Crystal record: LiLaSe2 (R-3m)

This crystal was derived from LiLaTe2 (R-3m; itself a constructed crystal) by replacing Te by Se.

We optimised the atoms and lattice with plane-wave HSE06 in VASP, keeping the symmetry. We then ran r2SCAN+D3(BJ) (GPAW) on the result. For comparison we relaxed it with r2SCAN (VASP) and the machine-learned potential SevenNet-l3i5.

Computing times, on virtual CPUs of a shared Intel Xeon server
Method | k-points | One run
HSE06 (VASP) | 5×5×5 | not given
r2SCAN (VASP) | 8×8×8 | not given
r2SCAN+D3(BJ) (GPAW) | 8×8×8 | 7.8 min on 4 CPUs
TASK (GPAW) | 8×8×8 | 9.6 min on 2 CPUs
PBE0-1/3 (VASP) | 4×4×4 | not given
SevenNet-l3i5 | n/a | under 1 s on 1 CPU
One run is the wall time to compute the 4-atom cell from scratch, at fixed geometry with those k-points, plus any analysis of its bands, orbitals and charges, which differs between methods. Semilocal runs correct the energies, forces and stresses of HSE06 (VASP) for a coarse k-mesh, and a single run's time leaves them out.

The crystal is trigonal (R-3m). Its primitive cell in fractional coordinates:
a, b, c = 4.286, 4.286, 6.945 Å; α, β, γ = 90°, 107.98°, 120°
Li 0 0 0
Se 0.5067 0.2533 0.76
Se 0.4933 0.7467 0.24
La 0 0.5 0.5

Li has 6 Se at 2.92 Å; La has 6 Se at 3.00 Å.

Property | Method and value
Band gap (eV) | HSE06 gives 2.47, r2SCAN gives 2.16, r2SCAN+D3(BJ) gives 2.14
Formation energy (eV/atom) | HSE06 gives −1.933, r2SCAN gives −1.987, SevenNet-l3i5 gives −1.735
Volume per atom (Å³) | HSE06 gives 25.81, r2SCAN gives 26.00, SevenNet-l3i5 gives 26.16
Bulk modulus (GPa) | SevenNet-l3i5 gives 34
Harmonic-mean electron mass (m_e) | r2SCAN gives 0.513
Harmonic-mean hole mass (m_e) | r2SCAN gives 0.89
Shear modulus (GPa) | SevenNet-l3i5 gives 11

In HSE06 the gap is indirect; the valence edge is mainly Se p. PBE0-1/3 typically makes a semiconductor's gap 1.1 eV too wide. The hybrid PBE0-1/3 in the program VASP disagrees on the band gap, giving 3.61 eV. Local-orbital PBEsol+D3 in the program SIESTA disagrees on the band gap, giving 1.46 eV.

At 0 K, PBEsol in the program GPAW finds no imaginary vibration at the zone centre, though SevenNet-l3i5 finds a vibration that is very soft or unstable.